Relaxed structures: amorphous Hf68Zr17Al10Si5 oxynitride with 20% N

A learned potential made each cell by melting and quenching, and DFT then relaxed it at 0 K.

A cell of the glass, with its volume free (Al3Hf25N13O51Si2Zr6), relaxed in r2SCAN+rVV10:
100
Lattice="10.868 0 0 0 10.868 0 0 0 10.868" pbc="T T T"
N 6.523 3.349 0.079
N 7.059 0.153 0.199
O 4.175 1.419 0.393
Hf 8.149 1.919 0.383
Zr 3.184 8.712 0.849
Zr 10.259 4.4 0.85
O 1.704 7.344 0.862
O 4.374 7.087 1.415
O 8.573 9.172 1.409
O 9.917 6.342 1.528
O 0.388 2.714 1.568
O 1.492 5.022 1.627
N 5.085 9.642 1.643
O 4.51 3.88 1.692
O 6.834 6.4 1.683
Hf 6.512 4.384 1.835
Hf 2.547 3.278 2.002
N 8.592 3.817 2.099
Hf 7.05 10.362 2.192
O 8.3 1.186 2.367
O 2.368 9.514 2.449
Hf 8.789 7.586 2.628
Hf 0.88 6.771 2.682
O 2.952 1.548 2.948
Hf 5.455 7.667 3.022
Hf 10.212 1.975 3.121
Zr 3.921 10.62 3.196
O 10.823 0.201 3.311
O 7.147 8.676 3.417
O 5.916 0.523 3.534
N 10.459 8.107 3.608
O 10.713 5.138 3.707
O 6.598 3.967 3.881
Hf 8.778 4.541 4.023
O 3.012 3.935 4.074
O 2.137 6.617 4.224
O 4.317 8.769 4.222
O 5.078 6.331 4.413
O 8.31 6.466 4.416
N 0.763 2.802 4.503
Hf 0.434 9.705 4.636
Zr 6.867 1.873 4.679
N 8.943 2.667 4.891
Hf 2.615 1.96 4.986
O 2.957 10.853 4.971
Hf 4.89 4.456 5.113
O 4.815 2.332 5.193
Hf 1.317 4.853 5.188
Zr 3.492 7.599 5.674
O 9.71 9.524 5.785
O 1.79 8.785 5.939
O 0.846 0.623 5.997
Zr 9.217 7.663 5.981
O 0.023 6.295 6.087
Hf 10.548 2.287 6.221
O 3.325 5.338 6.221
N 6.892 0.91 6.394
O 4.096 9.439 6.805
N 5.895 4.108 6.883
N 0.665 3.87 7.05
Hf 2.439 10.537 7.008
N 3.049 1.729 7.097
O 7.34 7.759 7.076
O 4.736 7.195 7.324
Hf 5.132 2.02 7.382
O 9.496 1.055 7.626
Si 7.869 0.719 7.738
Hf 5.727 9.009 7.869
O 9.667 7.432 7.997
Hf 4.467 5.305 8.078
Hf 0.071 5.78 8.087
O 8.81 5.153 8.206
O 0.752 10.065 8.276
O 7.705 10.108 8.432
O 5.132 0.214 8.5
O 2.36 5.109 8.547
Al 8.015 6.803 8.46
Hf 2.257 3.043 8.562
O 7.307 1.94 8.712
N 4.472 3.262 8.925
Al 10.653 0.605 8.964
Hf 7.362 3.936 9
O 1.325 7.343 8.958
O 6.449 5.799 9.082
O 0.965 1.785 9.208
Si 0.991 8.867 9.427
N 5.122 8.726 9.823
O 0.273 5.124 10.04
O 4.154 6.008 10.046
O 7.743 7.698 9.997
O 2.353 9.513 10.083
O 9.492 0.614 10.277
O 9.052 3.482 10.251
O 10.502 9.002 10.272
Hf 8.598 9.553 10.31
Hf 2.186 5.699 10.545
Hf 5.173 10.778 10.493
Hf 5.8 7.043 10.657
Al 4.576 3.082 10.775
O 2.697 3.626 10.782

A cell of the glass, with its volume free (Al4Hf23N12O50Si2Zr6), relaxed in r2SCAN+rVV10:
97
Lattice="10.6943 0 0 0 10.6943 0 0 0 10.6943" pbc="T T T"
O 8.568 6.183 0.201
Hf 4.722 1.58 0.446
Hf 4.778 7.256 0.701
N 6.25 8.84 0.869
O 2.976 8.271 1.034
O 6.491 0.785 1.132
O 10.101 8.411 1.088
O 1.269 4.613 1.157
Hf 8.138 7.993 1.219
Hf 8.406 1.792 1.339
N 9.533 3.681 1.278
O 3.759 10.671 1.282
Hf 3.284 4.279 1.438
Hf 7.62 4.803 1.431
O 5.443 5.318 1.725
Hf 1.215 8.296 1.927
Si 0.319 3.696 2.165
N 4.2 2.421 2.274
O 9.274 0.536 2.439
O 7.157 3.045 2.378
N 1.3 2.389 2.59
O 7.701 6.43 2.745
Hf 2.703 0.88 2.807
O 4.988 7.684 2.85
O 1.122 10.069 2.799
O 7.966 8.981 3.002
Hf 5.83 9.632 2.964
Al 5.723 2.475 3.301
O 3.096 5.329 3.274
O 1.227 7.161 3.429
O 0.336 4.484 3.648
Zr 5.011 5.833 3.668
O 3.921 10.073 3.842
O 6.22 0.869 3.866
Hf 9.976 10.209 3.987
Al 1.557 5.671 4.292
O 5.643 3.878 4.38
Hf 7.78 7.418 4.629
Hf 1.188 2.77 4.709
O 10.603 1.25 4.83
O 2.67 1.439 4.755
O 9.576 8.325 4.93
O 6.478 9.099 4.936
O 6.095 6.319 5.245
O 1.24 9.609 5.416
O 8.735 0.066 5.526
O 2.318 4.34 5.508
N 8.607 5.594 5.664
Hf 3.145 10.296 5.698
Zr 6.784 0.309 5.826
Hf 6.999 4.386 5.885
O 0.8 6.275 5.861
Al 9.488 1.655 6.225
O 10.534 3.236 6.243
O 4.805 0.724 6.373
N 7.701 2.393 6.438
Zr 0.359 8.188 6.387
O 4.018 8.763 6.672
Hf 10.148 5.098 6.854
Al 2.74 4.512 7.185
O 2.308 0.676 7.441
O 7.316 7.636 7.475
O 9.729 9.154 7.647
N 6.648 4.566 7.849
O 3.77 5.833 7.787
N 6.986 10.123 7.822
O 9.871 1.321 7.922
O 3.821 3.318 7.856
Hf 4.175 1.351 8.14
Hf 5.305 8.511 8.065
Si 8.169 8.957 8.052
O 1.366 8.061 8.159
O 1.338 4.925 8.294
O 9.739 6.619 8.261
Zr 7.771 2.648 8.537
O 9.207 4.21 8.736
Hf 0.891 1.07 8.926
Zr 7.792 6.009 8.897
Hf 2.428 6.604 9.14
O 5.881 2.02 9.208
Zr 4.996 4.632 9.214
N 4.892 10.286 9.302
O 3.829 8.073 9.45
O 5.92 6.686 9.584
Hf 10.476 8.36 9.613
N 8.333 8.771 9.774
O 2.986 1.206 9.866
O 0.697 2.787 9.877
N 0.978 10.009 10.023
O 8.322 1.256 10.108
Hf 0.04 4.59 10.1
Hf 6.859 10.353 10.058
O 6.939 4.222 10.337
Hf 3.04 9.81 10.276
O 0.757 6.664 10.363
O 4.141 3.371 10.553
N 3.543 5.726 10.636

A cell of the glass, with its volume free (Al3Hf25N13O51Si2Zr6), relaxed in r2SCAN+rVV10:
100
Lattice="10.725 0 0 0 10.725 0 0 0 10.725" pbc="T T T"
O 1.153 6.235 0.319
Hf 9.505 10.118 0.292
Hf 2.116 1.768 0.364
Hf 5.279 3.675 0.605
O 3.901 5.289 0.783
Zr 10.153 4.725 0.856
O 9.11 6.372 0.939
Hf 7.271 7.139 1.005
N 0.491 8.789 1.205
Hf 4.001 9.297 1.218
Zr 6.693 0.548 1.274
N 8.078 9.141 1.297
N 2.46 0.024 1.402
O 0.634 2.747 1.628
O 10.498 0.423 1.723
O 6.279 5.274 1.687
O 5.468 7.948 1.731
O 3.406 2.775 1.859
Si 1.062 10.14 2.104
O 6.138 2.669 2.186
O 8.784 3.708 2.171
Hf 1.178 7.034 2.276
O 5.113 0.064 2.362
Zr 4.472 6.37 2.45
O 2.983 7.891 2.568
Hf 9.704 2.016 2.699
O 0.531 5.148 2.673
O 7.967 0.932 2.912
Al 8.911 8.457 2.888
Hf 1.846 3.639 3.09
O 7.676 7.208 3.153
Hf 7.04 4.34 3.429
O 2.97 5.308 3.42
Hf 4.616 1.867 3.534
O 10.455 7.71 3.47
O 0.966 10.165 3.735
N 5.569 5.924 4.176
O 8.974 9.678 4.188
N 0.141 2.346 4.353
Al 7.65 0.119 4.544
O 3.525 0.32 4.485
N 5.702 3.349 4.593
N 2.968 2.876 4.666
O 5.993 0.877 4.829
O 8.484 4.364 4.946
Hf 6.789 7.392 5.043
Hf 1.751 1.06 5.134
Zr 4.108 4.762 5.161
Hf 10.614 8.828 5.206
O 6.63 9.37 5.232
O 8.729 7.2 5.531
O 8.214 1.518 5.578
O 4.092 8.308 5.646
Zr 4.786 10.159 5.786
Hf 9.6 2.917 5.926
O 0.782 7.259 6.138
O 2.853 5.982 6.2
N 1.517 9.867 6.169
Hf 6.376 2.403 6.34
O 10.507 4.598 6.92
Hf 8.625 5.738 6.854
Hf 2.535 8.114 6.904
O 9.674 9.529 6.918
O 4.577 1.278 6.994
O 4.829 3.873 6.993
Al 1.273 5.675 6.995
N 1.502 1.782 7.101
N 6.601 6.549 7.051
N 7.574 3.862 7.442
O 9.647 1.976 7.826
Hf 3.299 2.675 7.792
O 4.789 9.53 7.848
Zr 0.629 10.66 7.929
O 2.067 4.331 7.968
O 6.774 1.334 8.178
O 9.34 7.028 8.19
Si 9.112 8.639 8.214
Hf 5.926 4.952 8.423
O 1.625 6.737 8.487
Hf 5.887 7.896 8.468
O 7.574 9.018 8.529
O 4.335 6.443 8.602
O 2.052 9.352 8.593
Hf 0.446 3.116 8.738
Hf 5.175 0.487 9.046
Hf 8.122 2.627 9.199
N 10.219 9.278 9.335
O 3.371 1.402 9.4
O 4.292 3.902 9.417
O 0.677 1.248 9.748
N 9.659 3.856 9.818
Hf 2.861 5.466 9.753
O 6.569 6.68 9.906
O 6.793 3.984 10.027
Hf 1.205 8.131 10.008
O 1.775 3.681 10.275
O 5.457 9.865 10.532
O 3.12 8.062 10.611
O 8.352 1.051 10.668
O 5.652 1.713 10.65

A cell of the glass, with its volume free (Al4Hf24N12O50SiZr6), relaxed in r2SCAN+rVV10:
97
Lattice="10.5795 0 0 0 10.5795 0 0 0 10.5795" pbc="T T T"
N 3.886 1.815 0.008
N 9.013 5.895 0.098
Hf 2.584 0.235 0.189
Zr 2.366 7.486 0.282
O 4.101 9.377 0.287
O 6.804 0.173 0.966
Hf 3.029 3.553 1.012
Hf 0.069 4.627 1.008
O 6.123 6.75 1.084
Hf 5.725 1.987 1.191
O 8.366 8.774 1.257
Hf 6.039 8.797 1.382
Al 8.808 7.08 1.519
N 6.795 4.083 1.611
O 1.866 0.357 1.994
O 9.362 1.611 2.121
O 2.798 5.44 2.103
O 2.288 8.262 2.116
O 10.422 6.61 2.232
N 1.414 3.158 2.294
Si 6.429 5.641 2.273
O 4.419 3.088 2.38
O 4.577 0.55 2.537
Zr 8.364 10.45 2.537
O 9.512 4.268 2.689
O 6.912 1.598 2.932
N 4.725 8.343 2.926
N 7.735 6.467 3.058
Hf 0.446 1.457 3.264
Hf 3.193 9.908 3.27
Hf 3.347 6.931 3.358
O 6.981 9.287 3.401
O 10.115 10.025 3.433
Hf 8.106 3.144 3.53
O 5.234 5.779 3.475
Hf 2.201 4.05 4
Hf 9.644 6.008 4.008
Hf 5.208 1.78 4.155
Hf 6.279 7.626 4.368
O 1.707 0.217 4.54
O 6.333 3.51 4.594
O 2.094 8.074 4.638
N 9.283 1.894 4.809
O 0.603 4.955 4.913
O 1.191 2.573 4.972
N 3.699 2.962 5
O 3.124 5.695 5.024
O 4.065 0.177 5.063
Hf 0.405 9.205 5.098
O 8.674 4.53 5.188
N 9.654 7.659 5.189
O 6.496 0.87 5.489
O 4.531 8.007 5.468
Hf 4.846 4.649 5.585
O 6.425 6.003 5.855
Hf 10.234 3.434 6.024
O 6.915 8.666 6.061
Hf 2.629 1.487 6.181
Hf 8.259 1.055 6.444
Zr 5.29 9.897 6.484
O 9.54 9.976 6.529
Hf 2.842 7.456 6.594
Hf 8.624 8.036 6.839
O 1.492 9.04 6.928
Hf 7.484 4.745 6.985
O 0.886 1.143 7.121
O 8.459 2.92 7.197
O 5.616 3.668 7.22
O 3.914 5.755 7.447
O 4.158 0.826 7.553
O 2.891 3.039 7.628
N 8.847 6.104 7.598
O 1.346 6.368 7.642
O 6.855 0.081 7.771
O 4.116 8.74 7.801
O 0.301 3.699 7.981
Hf 0.401 10.134 8.311
Hf 2.062 4.669 8.548
Zr 4.668 2.449 8.66
O 9.657 8.518 8.656
O 9.317 0.912 8.827
O 6.554 5.278 8.946
Al 4.851 5.651 8.964
Hf 10.141 6.612 9.038
Al 0.063 2.424 9.327
Al 4.755 8.62 9.394
Zr 7.497 0.342 9.599
O 1.054 0.958 9.716
O 3.919 4.353 9.728
N 6.583 2.248 9.831
O 4.131 7.017 9.822
O 6.403 8.981 9.764
O 1.651 9.063 9.8
O 1.424 3.46 10.215
N 1.217 5.956 10.252
O 9.494 3.291 10.409
Zr 7.674 4.259 10.351

A cell of the glass, with its volume free (Al3Hf24N13O49Si2Zr6), relaxed in r2SCAN+rVV10:
97
Lattice="10.5354 0 0 0 10.5354 0 0 0 10.5354" pbc="T T T"
O 10.371 7.938 0.078
O 4.077 3.912 0.411
O 8.799 1.106 0.518
Hf 4.779 7.636 0.504
Al 2.983 10.235 0.63
O 6.005 6.017 0.694
O 6.378 3.447 0.785
N 1.375 0.487 0.931
N 1.463 3.221 0.936
O 9.086 3.601 0.963
O 6.412 1.059 1.221
Zr 7.521 9.865 1.251
O 3.875 1.044 1.405
O 0.97 6.042 1.515
O 3.532 6.003 1.622
O 3.352 8.879 1.703
O 9.593 9.579 1.746
O 7.801 7.779 1.779
Hf 9.765 7.475 2.026
Hf 7.857 2.308 2.068
Hf 5.311 4.616 2.117
Zr 0.033 4.278 2.228
O 5.18 7.671 2.64
Hf 2.509 2.065 2.653
Hf 2.415 7.318 2.694
O 0.762 8.362 2.992
O 9.293 5.79 3.129
O 6.602 9.805 3.103
O 8.499 0.725 3.179
N 4.054 3.408 3.345
O 6.631 3.042 3.54
O 6.505 5.533 3.532
O 9.31 3.201 3.564
Hf 4.72 9.413 3.618
O 1.399 3.654 3.681
Hf 7.065 7.5 3.687
Zr 10.305 10.181 3.659
N 1.308 1.012 3.961
O 3.956 0.772 4.185
O 2.273 6.119 4.225
N 8.886 8.582 4.204
O 2.935 8.689 4.38
Al 5.168 2.198 4.514
Hf 8.032 4.535 4.578
Hf 3.301 4.503 4.945
Hf 7.557 10.386 4.94
N 5.906 8.609 5.115
Zr 0.248 2.68 5.193
O 9.409 0.97 5.471
Hf 2.368 0.09 5.641
N 6.327 1.204 5.642
O 0.5 9.487 5.732
N 7.797 6.499 5.752
Hf 2.538 7.389 5.892
O 4.359 3.016 5.98
Hf 9.452 7.847 6.009
N 9.7 4.292 6.135
N 4.114 6.119 6.132
O 1.896 3.911 6.266
O 7.027 3.954 6.262
O 0.703 6.734 6.338
Hf 5.818 7.142 6.595
N 1.26 1.461 6.709
O 8.356 9.418 6.846
O 2.799 8.971 7.024
O 3.78 0.684 7.178
Hf 10.16 0.356 7.31
Hf 6.313 2.364 7.347
Hf 0.707 5.009 7.547
Hf 8.236 5.111 7.555
Hf 3.061 2.583 7.659
O 5.472 8.765 7.843
O 8.297 1.266 8.077
O 9.406 6.925 8.121
Al 3.956 9.705 8.115
O 6.579 6.153 8.254
O 0.251 9.189 8.534
Zr 7.063 9.874 8.55
N 4.842 3.207 8.569
O 7.396 3.659 8.802
O 2.058 4.052 8.8
O 9.815 4.367 8.819
O 5.867 0.875 8.979
O 1.264 6.493 9.025
Si 0.063 7.605 9.046
N 0.188 1.467 9.26
Zr 5.618 4.866 9.547
O 2.929 1.65 9.597
Hf 9.037 2.637 9.618
O 3.986 6.276 9.633
O 3.541 9.355 9.772
O 8.442 9.467 9.825
Si 1.468 1.863 10.379
Hf 4.995 2.002 10.514
Hf 2.432 5.126 10.528
O 6.098 9.037 10.53
Hf 10.286 10.194 10.468

A cell of the glass, with its volume free (Al4Hf23N12O50Si2Zr6), relaxed in r2SCAN+rVV10:
97
Lattice="10.665 0 0 0 10.665 0 0 0 10.665" pbc="T T T"
O 0.555 1.424 0.04
Si 3.223 5.287 0.085
O 4.694 8.22 0.087
N 6.112 0.124 0.195
N 2.098 6.536 0.183
O 10.077 4.149 0.309
O 6.363 3.465 0.731
O 7.064 5.996 0.909
Hf 4.133 10.102 0.867
Al 9.826 2.502 1.059
O 0.155 9.851 1.116
Hf 1.196 8.089 1.159
O 8.003 8.664 1.177
Zr 7.013 1.551 1.413
O 4.096 4.896 1.377
O 9.047 0.888 1.515
Al 0.896 0.707 1.802
O 2.655 0.737 1.93
Al 5.366 3.951 2.105
O 0.559 2.488 2.232
O 8.462 3.263 2.267
O 5.204 2.223 2.502
Hf 7.351 7.219 2.488
O 2.664 8.443 2.468
Zr 9.26 9.868 2.651
O 0.039 7.789 2.808
O 4.701 10.311 2.848
Al 3.896 1.249 3.117
O 7.424 0.297 3.202
O 5.54 7.356 3.221
O 8.456 5.808 3.435
O 6.078 4.595 3.635
N 0.157 0.247 3.659
O 8.317 8.375 3.861
Hf 0.969 2.23 4.129
Hf 8.112 3.811 4.156
Hf 1.684 8.037 4.173
O 3.069 2.185 4.338
Zr 4.759 8.86 4.396
Si 7.151 0.585 4.784
O 9.836 2.821 4.843
O 3.279 6.78 4.795
Hf 9.495 6.934 4.798
O 0.771 6.294 4.865
O 7.141 2.187 4.997
Zr 5.181 5.853 5.122
O 2.897 9.425 5.104
O 0.09 8.635 5.34
O 5.906 10.323 5.303
O 1.397 3.834 5.545
O 8.322 10.427 5.625
Hf 10.33 0.006 5.835
O 9.018 5.01 5.817
O 1.406 1.103 5.945
N 5.686 7.702 5.885
Hf 2.118 5.688 6.265
N 3.876 4.554 6.387
Hf 2.882 2.609 6.512
O 6.447 5.088 6.621
N 8.785 7.536 6.729
O 3.96 0.874 6.811
Hf 10.332 3.523 6.827
Hf 7.069 8.861 6.836
Hf 2.539 10.061 7.029
O 9.648 1.567 7.152
O 2.257 7.667 7.321
N 0.416 9.773 7.523
Hf 0.071 7.79 7.577
N 0.511 5.57 7.706
Hf 8.127 5.745 7.675
O 1.351 2.957 7.931
Hf 5.164 4.259 8.051
N 6.867 10.576 8.131
O 8.807 3.762 8.195
O 6.288 2.483 8.282
O 3.836 2.769 8.424
O 3.964 9.463 8.38
Hf 8.162 1.624 8.477
Hf 5.034 0.826 8.599
O 1.959 0.526 8.668
N 6.939 7.857 8.754
O 6.72 5.051 9.152
N 4.155 5.826 9.338
Hf 3.037 7.84 9.3
O 9.109 10.599 9.484
O 9.03 6 9.554
N 0.381 7.951 9.609
Hf 0.428 10.175 9.587
Zr 2.213 2.204 9.717
Zr 0.377 5.579 9.778
Hf 7.465 9.542 9.946
Hf 5.922 6.755 10.068
O 3.852 1.083 10.309
O 2.133 4.139 10.333
O 8.343 2.342 10.404
Hf 8.062 4.407 10.606
O 2.376 9.374 10.587
